Relaxed structures from a DFT study of interstitial H near the interface of amorphous HfO2 on amorphous InGa3Zn2O8

They can include metastable forms and reference structures, such as a clean host or a free molecule. Learned potentials proposed many of the starting structures, and made any amorphous part.

A periodic cell (Ga30HHf40In10O160Zn20, charge +1), relaxed in r2SCAN:
261
Lattice="11 0 0 0 11 0 0 0 25.96" pbc="T T T"
O 6.242 8.378 0.013
O 0.646 1.319 0.372
Ga 1.786 9.236 0.526
H 10.265 4.88 0.554
O 0.764 7.686 0.567
O 4.234 10.954 0.644
O 4.492 5.673 0.704
O 9.974 5.748 0.926
O 3.452 8.41 0.948
Zn 4.745 1.837 0.976
In 9.752 2.392 1.107
O 7.687 9.808 1.424
Zn 7.248 0.805 1.742
O 1.788 5.539 1.688
O 7.164 5.946 1.734
Zn 6.979 7.951 1.809
In 9.77 9.866 1.885
O 0.964 10.252 1.883
Ga 1.395 1.24 2.12
O 6.122 2.631 2.144
Zn 5.645 4.582 2.083
Ga 4.45 9.759 2.086
O 3.127 2.012 2.159
Ga 0.332 6.81 2.28
O 9.515 7.769 2.327
O 0.525 2.922 2.438
O 9.269 0.855 2.497
O 8.762 3.637 2.524
Zn 2.575 3.838 2.627
Ga 8.822 5.482 2.601
In 3.37 6.794 2.574
O 5.173 8.069 2.897
O 5.752 0.044 2.966
O 1.574 7.871 3.145
O 4.185 4.912 3.363
O 3.289 10.171 3.447
O 10.552 5.652 3.522
Zn 7.451 2.786 3.64
Zn 4.025 1.015 3.691
Ga 1.45 9.667 3.756
Ga 0.188 3.988 3.919
O 1.156 0.704 4.042
O 10.268 9.709 4.073
O 8.136 6.107 4.272
In 10.063 0.83 4.54
O 1.912 4.194 4.546
In 9.126 7.955 4.486
Ga 6.749 10.642 4.451
O 7.145 8.873 4.601
Ga 5.486 7.901 4.728
O 7.979 1.004 4.928
O 3.374 6.862 4.882
O 10.204 2.953 5.069
O 6.541 3.594 5.077
Ga 3.445 5.016 5.169
O 3.688 1.918 5.289
Ga 7.197 5.199 5.545
O 1.619 9.322 5.611
O 5.859 6.43 5.711
O 5.877 0.179 5.973
In 1.899 1.204 6.028
Ga 2.74 8.011 6.145
Zn 5.042 2.894 6.189
O 4.57 8.672 6.32
O 9.759 7.877 6.454
O 10.825 0.339 6.571
Zn 0.005 9.326 6.697
Ga 7.435 1.072 6.779
Ga 10.445 3.387 6.839
O 4.06 4.519 6.847
Ga 4.733 10.354 7.122
O 1.078 2.659 7.301
O 10.534 5.139 7.312
O 7.937 5.182 7.251
Zn 5.65 7.207 7.426
O 3.031 10.992 7.41
O 6.307 2.305 7.562
O 9.088 2.303 7.59
Ga 9.119 6.607 7.626
O 2.03 7.435 7.734
O 8.327 10.731 7.768
Ga 9.928 0.62 8.229
O 7.405 7.638 8.218
Zn 0.923 5.883 8.301
O 5.788 10.397 8.608
In 7.686 3.597 8.669
O 0.381 9.827 8.669
Ga 4.195 4.657 8.79
O 4.544 6.647 8.893
Ga 7.447 9.407 8.858
Ga 2.194 10.324 8.918
Zn 1.768 2.649 9.021
O 3.771 2.856 9.148
Zn 5.458 1.526 9.18
O 10.199 6.905 9.214
Ga 2.852 7.385 9.469
O 6.011 4.616 9.579
O 2.37 5.461 9.609
O 3.47 9.17 9.582
O 1.946 0.772 9.976
Ga 10.713 8.696 10.025
O 9.906 1.006 10.055
O 7.172 2.039 10.079
O 8.939 9.332 10.132
In 6.324 6.633 10.2
O 8.861 4.162 10.436
O 6.425 8.826 10.486
O 1.337 7.848 10.606
Ga 9.555 5.872 10.681
Ga 4.867 9.881 10.69
O 4.839 0.702 10.786
O 1.129 3.139 10.758
Ga 8.299 0.927 11.02
Zn 0.49 0.456 11.157
In 3.313 1.994 11.211
O 8.148 6.859 11.19
Ga 1.843 4.798 11.422
Zn 7.208 3.47 11.536
O 3.547 4.026 11.684
O 10.978 5.329 11.687
Ga 7.952 8.803 11.695
O 5.067 6.697 11.868
O 0.082 9.616 11.864
In 10.258 3.15 12.011
O 7.693 10.677 12.222
O 4.52 9.375 12.404
O 8.334 2.108 12.503
Ga 4.726 5.074 12.527
Ga 1.139 8.057 12.499
O 10.965 1.303 12.828
O 2.113 6.338 12.825
O 2.798 0.942 12.931
O 6.243 4.149 12.966
Zn 5.692 8.06 13.201
O 1.291 3.737 13.323
O 10.589 7.42 13.402
O 7.594 8.243 13.39
Zn 10.366 10.416 13.476
Zn 3.46 10.234 13.642
O 9.711 4.208 13.807
Hf 0.251 5.535 13.867
Hf 7.415 0.814 14.089
Hf 1.548 1.954 14.097
O 2.106 8.637 14.068
O 4.301 5.253 14.376
Zn 8.921 7.455 14.539
O 5.728 2.039 14.694
Hf 3.179 6.935 14.708
O 8.924 10.687 14.748
Hf 5.755 4.033 15.028
O 4.917 7.957 14.979
O 0.534 10.82 15.061
O 8.462 2.149 15.344
O 6.122 10.63 15.279
O 1.662 5.678 15.369
O 3.023 2.451 15.489
O 3.312 10.587 15.542
O 7.338 5.084 15.587
O 10.074 5.974 15.612
O 0.381 2.227 15.753
Hf 9.143 4.1 15.803
Hf 9.938 0.867 16.116
Hf 4.6 1.014 16.102
O 7.946 7.9 16.162
Hf 1.572 9.483 16.15
Hf 6.165 8.877 16.426
O 2.695 7.684 16.603
O 10.992 8.137 16.703
O 5.42 3.949 17.017
Hf 1.829 3.025 17.133
O 10.962 4.147 17.058
Hf 0.686 6.237 17.074
O 5.473 7.189 17.547
O 10.113 10.406 17.516
O 5.932 1.208 17.621
O 8.447 4.288 17.715
Hf 9.133 8.52 17.735
Hf 6.852 5.638 17.784
O 9.509 1.847 17.903
O 3.493 1.903 17.884
O 7.49 9.719 17.908
O 2.149 10.117 17.901
O 2.19 4.851 18.019
O 4.948 9.706 17.956
Hf 3.69 8.083 18.426
O 1.045 1.837 18.555
O 8.236 6.866 18.68
Hf 5.27 2.862 18.791
Hf 10.064 3.659 18.895
O 10.759 5.784 18.909
O 1.653 7.524 18.978
Hf 6.38 10.939 19.219
Hf 10.033 0.428 19.277
Hf 2.644 0.546 19.302
O 6.057 4.795 19.406
O 10.132 8.474 19.547
O 3.834 6.47 19.683
O 6.9 2.113 19.795
Hf 1.786 5.631 19.913
O 4.601 0.942 20.007
O 3.237 9.409 20.099
O 8.319 10.831 20.138
O 8.843 4.533 20.247
O 0.769 10.816 20.151
O 0.724 3.931 20.348
O 4.162 3.455 20.417
Hf 9.444 6.513 20.419
O 9.849 2.102 20.482
Hf 0.973 8.811 20.466
O 6.122 9.761 20.973
O 2.331 1.629 21.148
Hf 4.755 5.324 21.154
O 0.39 6.828 21.246
Hf 7.637 3.244 21.277
O 8.064 7.727 21.321
Hf 0.536 2.334 21.571
O 2.659 5.651 21.774
Hf 8.092 9.668 21.84
Hf 4.356 9.041 21.852
O 10.225 9.628 21.924
Hf 4.195 1.99 21.977
O 6.649 4.893 21.967
O 5.308 7.18 22.018
O 2.225 8.492 22.17
O 9.148 5.722 22.443
O 6.233 2.107 22.494
O 4.179 10.947 22.524
O 8.726 2.798 22.941
O 4.257 3.962 22.869
Hf 7.261 6.668 22.912
Hf 1.531 6.821 22.99
O 0.464 3.561 23.143
O 0.42 1.012 23.299
O 7.295 8.682 23.553
O 8.624 10.839 23.563
O 0.122 8.196 23.845
Hf 10.642 10.225 23.759
Hf 9.624 4.39 23.914
O 3.119 1.702 24.049
O 4.251 8.866 24.008
Hf 7.176 2.068 24.349
O 0.292 5.817 24.54
O 5.766 5.945 24.452
Hf 3.841 10.838 24.544
O 2.892 6.381 24.588
O 6.032 0.227 24.672
Hf 1.225 2.333 24.72
O 8.465 6.452 24.706
Hf 4.33 4.365 24.763
O 1.868 10.162 24.921
O 7.948 3.854 25.049
Hf 7.472 9.945 25.201
O 5.462 2.867 25.358
Hf 4.624 7.435 25.37
Hf 10.113 7.401 25.356
O 10.588 3.519 25.548
O 2.459 3.86 25.457
O 9.638 9.426 25.578
Zn 7.208 5.428 25.844
Ga 1.688 5.519 25.806
O 8.15 1.144 25.947

A periodic cell (Ga30HHf40In10O160Zn20, net moment 1 μB), relaxed in r2SCAN:
261
Lattice="11 0 0 0 11 0 0 0 25.96" pbc="T T T"
Ga 0.871 4.841 0.158
O 0.72 1.335 0.385
Ga 1.792 9.38 0.538
O 4.28 0.012 0.659
O 4.502 5.755 0.735
O 0.462 8.113 0.847
O 10.264 5.846 0.921
O 3.42 8.467 0.898
Zn 4.804 1.9 1.002
In 9.849 2.308 1.043
O 7.725 9.922 1.296
Zn 7.322 0.802 1.693
O 1.824 5.497 1.654
O 7.179 5.858 1.681
H 7.864 3.65 1.807
Zn 7.05 7.986 1.779
In 9.81 9.764 1.823
O 1.064 10.38 1.95
O 6.29 2.684 2.104
Zn 5.661 4.636 2.075
Ga 4.494 9.786 2.077
Ga 1.448 1.295 2.168
O 3.186 2.058 2.202
Ga 0.5 6.758 2.249
O 8.688 3.704 2.34
O 0.53 3.002 2.413
O 9.006 7.75 2.367
O 9.332 0.84 2.471
Ga 8.895 5.71 2.518
In 3.451 6.794 2.459
Zn 2.665 3.871 2.692
O 5.224 8.091 2.845
O 5.782 0.089 2.965
O 1.684 7.837 3.156
O 4.244 4.945 3.382
O 10.579 5.718 3.504
O 3.352 10.155 3.482
Zn 4.041 0.997 3.742
Ga 1.504 9.65 3.74
Zn 7.445 2.645 3.75
Ga 0.24 4.057 3.944
O 10.308 9.628 3.97
O 1.187 0.759 4.077
O 8.185 6.033 4.287
In 10.094 0.778 4.513
In 9.026 7.97 4.529
Ga 6.723 10.637 4.471
O 1.952 4.286 4.56
Ga 5.408 7.877 4.717
O 7.073 8.875 4.689
O 8 0.99 4.921
O 3.467 6.932 4.875
O 10.177 2.993 5.003
O 6.537 3.572 5.098
Ga 3.514 5.084 5.185
O 3.675 1.961 5.295
Ga 7.208 5.179 5.543
O 1.618 9.323 5.6
O 5.878 6.421 5.707
O 5.868 0.227 5.986
In 1.903 1.213 6.055
Zn 5.028 2.901 6.224
Ga 2.757 8.037 6.159
O 4.576 8.684 6.367
O 9.734 7.899 6.471
O 10.809 0.322 6.555
Zn 0.017 9.31 6.707
Ga 7.446 1.092 6.793
Ga 10.41 3.397 6.797
O 4.066 4.543 6.867
Ga 4.747 10.369 7.141
O 1.036 2.668 7.297
O 7.926 5.177 7.266
O 10.529 5.152 7.273
Zn 5.661 7.206 7.42
O 3.035 10.997 7.421
O 6.3 2.314 7.584
O 9.071 2.299 7.566
Ga 9.114 6.602 7.628
O 2.027 7.434 7.73
O 8.32 10.733 7.778
Ga 9.928 0.618 8.222
O 7.404 7.631 8.239
Zn 0.924 5.869 8.278
O 5.79 10.404 8.636
In 7.68 3.602 8.68
O 0.384 9.823 8.672
Ga 4.192 4.661 8.809
O 4.547 6.647 8.899
Ga 7.449 9.405 8.867
Ga 2.195 10.326 8.925
Zn 1.743 2.658 9.014
O 3.752 2.856 9.145
Zn 5.452 1.527 9.192
O 10.204 6.892 9.215
Ga 2.852 7.385 9.466
O 6.003 4.606 9.62
O 2.364 5.46 9.607
O 3.466 9.171 9.595
O 1.933 0.777 9.978
Ga 10.715 8.683 10.021
O 9.901 1.011 10.055
O 7.171 2.035 10.085
O 8.944 9.326 10.141
In 6.325 6.635 10.202
O 8.864 4.153 10.449
O 6.427 8.822 10.499
O 1.337 7.841 10.611
Ga 9.555 5.867 10.682
Ga 4.872 9.886 10.689
O 4.835 0.709 10.803
O 1.125 3.142 10.764
Ga 8.293 0.918 11.019
Zn 0.478 0.447 11.157
In 3.297 1.997 11.205
O 8.151 6.853 11.204
Ga 1.839 4.803 11.417
Zn 7.194 3.465 11.534
O 3.542 4.028 11.684
O 10.975 5.326 11.696
Ga 7.955 8.793 11.702
O 5.069 6.692 11.877
O 0.082 9.609 11.869
In 10.25 3.14 12.006
O 7.689 10.669 12.224
O 4.522 9.377 12.406
O 8.321 2.098 12.507
Ga 4.729 5.067 12.526
Ga 1.135 8.049 12.502
O 10.96 1.298 12.835
O 2.11 6.331 12.828
O 2.794 0.94 12.929
O 6.24 4.138 12.976
Zn 5.69 8.059 13.199
O 1.294 3.732 13.333
O 10.59 7.413 13.417
O 7.592 8.24 13.4
Zn 10.354 10.405 13.47
Zn 3.45 10.229 13.636
O 9.711 4.189 13.813
Hf 0.247 5.522 13.869
Hf 7.406 0.808 14.081
Hf 1.549 1.951 14.095
O 2.105 8.625 14.069
O 4.294 5.238 14.377
Zn 8.921 7.446 14.541
O 5.718 2.025 14.697
Hf 3.176 6.922 14.706
O 8.908 10.673 14.74
Hf 5.743 4.018 15.033
O 4.915 7.94 14.978
O 0.518 10.79 15.055
O 8.458 2.136 15.338
O 6.112 10.615 15.267
O 1.659 5.668 15.366
O 3.024 2.439 15.498
O 3.294 10.578 15.534
O 7.333 5.064 15.59
O 10.071 5.952 15.617
O 0.392 2.195 15.76
Hf 9.135 4.083 15.805
Hf 9.933 0.847 16.101
Hf 4.597 0.987 16.105
Hf 1.563 9.462 16.145
O 7.944 7.865 16.168
Hf 6.165 8.864 16.414
O 2.694 7.668 16.602
O 10.988 8.112 16.703
O 5.408 3.951 17.021
Hf 1.826 2.989 17.147
O 10.959 4.121 17.057
Hf 0.685 6.212 17.073
O 10.116 10.385 17.499
O 5.952 1.214 17.601
O 5.475 7.192 17.554
O 8.44 4.276 17.723
Hf 9.134 8.494 17.737
Hf 6.853 5.638 17.786
O 9.516 1.837 17.879
O 3.496 1.874 17.889
O 4.94 9.722 17.914
O 7.494 9.704 17.887
O 2.145 10.088 17.897
O 2.188 4.824 18.01
Hf 3.685 8.086 18.423
O 1.042 1.779 18.564
O 8.24 6.848 18.686
Hf 5.282 2.848 18.784
Hf 10.053 3.651 18.893
O 10.754 5.767 18.904
O 1.655 7.515 18.983
Hf 10.075 0.423 19.244
Hf 6.408 10.939 19.196
Hf 2.678 0.495 19.309
O 6.076 4.779 19.408
O 10.137 8.437 19.54
O 3.837 6.461 19.665
O 6.92 2.103 19.787
Hf 1.786 5.621 19.909
O 4.635 0.931 19.985
O 3.262 9.424 20.087
O 8.36 10.81 20.107
O 0.775 10.793 20.184
O 0.733 3.9 20.317
O 8.864 4.531 20.275
O 4.187 3.441 20.415
Hf 9.467 6.504 20.44
O 9.852 2.086 20.457
Hf 0.97 8.773 20.5
O 6.138 9.737 20.903
O 2.374 1.595 21.129
Hf 4.751 5.321 21.152
Hf 7.622 3.249 21.273
O 0.409 6.789 21.266
O 8.057 7.683 21.315
Hf 0.567 2.282 21.505
O 2.666 5.582 21.734
Hf 8.093 9.632 21.785
Hf 4.376 9.043 21.851
O 10.264 9.459 21.918
Hf 4.226 2.001 21.973
O 6.646 4.899 21.97
O 5.293 7.175 22.002
O 2.289 8.433 22.134
O 6.239 2.135 22.502
O 9.137 5.721 22.501
O 4.253 10.959 22.515
O 8.714 2.787 22.928
O 4.253 3.963 22.883
Hf 7.226 6.681 22.934
O 0.501 3.464 23.109
Hf 1.638 6.757 23.055
O 0.428 0.932 23.22
O 7.141 8.728 23.45
O 8.661 10.756 23.465
Hf 10.661 10.147 23.715
Hf 9.681 4.342 23.837
O 3.195 1.713 23.999
O 0.353 8.207 23.96
O 4.259 8.919 24.007
Hf 7.113 2.203 24.396
O 3.097 6.346 24.396
O 0.305 5.782 24.493
O 5.778 5.965 24.454
Hf 3.941 10.858 24.549
Hf 1.31 2.164 24.638
O 6.089 0.312 24.7
O 8.429 6.7 24.743
Hf 4.153 4.475 24.758
O 1.927 10.311 24.936
O 8.031 3.965 25.022
Hf 7.498 9.925 25.114
O 5.437 3.005 25.396
Hf 10.191 7.359 25.364
Hf 4.607 7.455 25.352
O 10.687 3.477 25.511
O 2.34 3.821 25.45
O 9.603 9.424 25.467
Zn 7.208 5.528 25.77
O 8.236 1.298 25.882
O 6.255 8.398 25.955

A periodic cell (Ga30HHf40In10O160Zn20, net moment 1 μB), relaxed in r2SCAN:
261
Lattice="11 0 0 0 11 0 0 0 25.96" pbc="T T T"
Ga 0.873 4.819 0.212
O 0.65 1.333 0.386
Ga 1.808 9.354 0.545
O 4.263 10.982 0.648
O 4.522 5.734 0.72
O 0.529 8.04 0.815
Zn 4.738 1.876 0.945
O 3.448 8.448 0.892
In 9.748 2.367 1.049
O 10.265 5.81 0.975
O 7.708 9.92 1.316
Zn 7.288 0.806 1.69
O 1.847 5.485 1.696
O 7.226 5.836 1.691
Zn 7.074 7.963 1.786
In 9.797 9.791 1.824
O 1.039 10.363 1.931
Zn 5.719 4.604 2.019
O 6.188 2.637 2.053
Ga 4.502 9.773 2.078
Ga 1.393 1.317 2.15
O 3.155 2.039 2.184
Ga 0.513 6.763 2.269
O 0.528 3.044 2.404
In 3.472 6.793 2.449
O 9.036 7.752 2.368
O 9.329 0.857 2.459
Ga 8.908 5.683 2.558
O 8.753 3.664 2.67
Zn 2.768 3.866 2.696
O 5.247 8.09 2.84
O 5.774 0.076 2.974
O 1.699 7.853 3.155
H 9.316 3.432 3.439
O 4.328 4.967 3.369
O 3.344 10.148 3.468
O 10.616 5.751 3.562
Zn 4.021 0.988 3.72
Zn 7.187 2.656 3.687
Ga 1.497 9.662 3.727
Ga 0.385 4.118 3.954
O 10.298 9.647 3.973
O 1.167 0.764 4.055
O 8.188 6.05 4.313
In 10.073 0.79 4.505
In 9.041 7.979 4.529
Ga 6.727 10.636 4.475
O 2.075 4.295 4.568
Ga 5.416 7.883 4.714
O 7.08 8.874 4.704
O 7.979 1.021 4.902
O 3.484 6.964 4.851
O 10.245 3.04 4.961
O 6.494 3.575 5.146
Ga 3.638 5.128 5.184
O 3.674 1.922 5.297
Ga 7.202 5.179 5.551
O 1.621 9.348 5.593
O 5.844 6.401 5.701
O 5.872 0.228 5.989
In 1.891 1.191 6.046
Ga 2.762 8.057 6.144
Zn 4.983 2.876 6.269
O 4.583 8.69 6.369
O 10.8 0.333 6.544
O 9.743 7.913 6.472
Zn 0.023 9.322 6.708
Ga 7.444 1.111 6.776
Ga 10.42 3.415 6.778
O 4.077 4.549 6.885
Ga 4.749 10.375 7.145
O 1.035 2.666 7.284
O 7.929 5.188 7.269
O 10.539 5.167 7.254
Zn 5.666 7.215 7.418
O 3.037 10.998 7.424
O 9.074 2.321 7.538
O 6.299 2.314 7.596
Ga 9.119 6.614 7.622
O 2.04 7.445 7.716
O 8.317 10.755 7.772
Ga 9.924 0.64 8.213
O 7.408 7.645 8.226
Zn 0.934 5.882 8.263
O 5.79 10.41 8.642
In 7.682 3.609 8.68
O 0.391 9.831 8.666
Ga 4.199 4.669 8.821
O 4.555 6.657 8.901
Ga 7.454 9.418 8.86
Ga 2.2 10.332 8.931
Zn 1.747 2.665 9.003
O 3.755 2.861 9.142
Zn 5.463 1.524 9.201
O 10.21 6.898 9.207
Ga 2.858 7.394 9.459
O 6.009 4.614 9.628
O 2.368 5.471 9.599
O 3.471 9.178 9.601
O 1.936 0.786 9.978
O 9.905 1.025 10.046
Ga 10.719 8.691 10.014
O 7.18 2.043 10.086
O 8.948 9.337 10.132
In 6.33 6.644 10.204
O 8.87 4.159 10.445
O 6.434 8.828 10.496
O 1.341 7.849 10.605
Ga 9.562 5.872 10.674
Ga 4.88 9.892 10.693
O 4.838 0.715 10.81
O 1.13 3.152 10.755
Ga 8.301 0.925 11.019
Zn 0.48 0.454 11.153
In 3.299 2.006 11.201
O 8.161 6.862 11.194
Ga 1.844 4.815 11.41
Zn 7.203 3.471 11.538
O 3.547 4.04 11.673
O 10.981 5.335 11.691
Ga 7.963 8.801 11.696
O 5.079 6.7 11.882
O 0.084 9.616 11.863
In 10.259 3.145 12.002
O 7.698 10.675 12.222
O 4.534 9.385 12.411
O 8.331 2.103 12.508
Ga 4.734 5.073 12.524
Ga 1.141 8.057 12.496
O 10.971 1.304 12.834
O 2.113 6.339 12.822
O 2.804 0.95 12.93
O 6.239 4.136 12.977
Zn 5.7 8.066 13.205
O 1.299 3.74 13.329
O 10.597 7.423 13.414
O 7.602 8.245 13.392
Zn 10.36 10.409 13.47
Zn 3.457 10.237 13.636
O 9.715 4.196 13.806
Hf 0.249 5.531 13.865
Hf 7.412 0.81 14.083
Hf 1.56 1.962 14.094
O 2.113 8.633 14.064
O 4.291 5.243 14.372
Zn 8.93 7.462 14.54
O 5.726 2.026 14.697
Hf 3.179 6.929 14.703
O 8.912 10.676 14.742
Hf 5.733 4.018 15.034
O 4.919 7.944 14.98
O 0.514 10.778 15.058
O 8.469 2.139 15.337
O 6.117 10.617 15.275
O 1.659 5.677 15.361
O 3.036 2.455 15.496
O 3.297 10.586 15.536
O 7.321 5.069 15.587
O 10.069 5.96 15.611
O 0.411 2.178 15.765
Hf 9.127 4.095 15.794
Hf 9.937 0.846 16.106
Hf 4.601 0.994 16.106
Hf 1.568 9.462 16.146
O 7.948 7.884 16.162
Hf 6.165 8.865 16.424
O 2.698 7.67 16.601
O 10.991 8.114 16.705
O 5.406 3.935 17.022
O 10.955 4.119 17.043
Hf 1.829 2.989 17.147
Hf 0.684 6.212 17.07
O 10.11 10.385 17.508
O 5.944 1.2 17.612
O 5.474 7.181 17.55
O 8.436 4.269 17.71
Hf 9.134 8.494 17.74
Hf 6.847 5.628 17.79
O 9.513 1.831 17.887
O 3.491 1.87 17.89
O 4.942 9.705 17.935
O 7.49 9.699 17.905
O 2.146 10.096 17.895
O 2.183 4.824 18.01
Hf 3.684 8.077 18.426
O 1.036 1.789 18.57
O 8.238 6.842 18.676
Hf 5.277 2.839 18.79
Hf 10.051 3.643 18.885
O 10.752 5.761 18.897
O 1.653 7.51 18.982
Hf 6.401 10.93 19.213
Hf 10.066 0.418 19.256
Hf 2.662 0.499 19.314
O 6.064 4.772 19.407
O 10.135 8.431 19.544
O 3.835 6.457 19.674
O 6.913 2.09 19.791
Hf 1.781 5.618 19.912
O 4.62 0.924 19.993
O 3.248 9.412 20.093
O 8.356 10.802 20.124
O 8.845 4.52 20.247
O 0.77 10.782 20.179
O 0.718 3.904 20.326
O 4.177 3.434 20.415
Hf 9.465 6.491 20.43
O 9.839 2.085 20.472
Hf 0.97 8.764 20.507
O 6.137 9.734 20.933
O 2.35 1.604 21.137
Hf 4.746 5.311 21.157
Hf 7.633 3.234 21.276
O 0.409 6.782 21.264
O 8.054 7.673 21.306
Hf 0.547 2.3 21.53
O 2.659 5.574 21.738
Hf 8.102 9.616 21.8
Hf 4.366 9.028 21.851
O 10.266 9.463 21.927
Hf 4.21 1.994 21.974
O 6.644 4.879 21.967
O 5.3 7.164 22.009
O 2.281 8.421 22.152
O 6.229 2.119 22.494
O 9.146 5.693 22.455
O 4.218 10.948 22.509
O 4.242 3.954 22.88
Hf 7.242 6.653 22.923
O 8.697 2.806 22.952
O 0.469 3.474 23.137
Hf 1.628 6.74 23.064
O 0.416 0.928 23.232
O 7.21 8.679 23.487
O 8.664 10.747 23.486
Hf 10.661 10.136 23.732
Hf 9.645 4.379 23.882
O 3.164 1.702 24.011
O 0.316 8.179 23.952
O 4.279 8.909 24.004
Hf 7.099 2.177 24.39
O 3.11 6.342 24.39
O 0.323 5.77 24.534
O 5.801 5.94 24.451
Hf 3.915 10.845 24.539
O 6.069 0.286 24.686
Hf 1.275 2.167 24.654
O 8.497 6.525 24.713
Hf 4.139 4.465 24.757
O 1.909 10.278 24.935
O 8.037 3.889 25.093
Hf 7.497 9.927 25.135
Hf 4.637 7.439 25.338
O 5.416 2.983 25.366
Hf 10.197 7.337 25.388
O 10.666 3.485 25.538
O 2.334 3.807 25.474
O 9.6 9.389 25.496
Zn 7.205 5.471 25.787
O 8.21 1.247 25.879
O 6.296 8.357 25.953
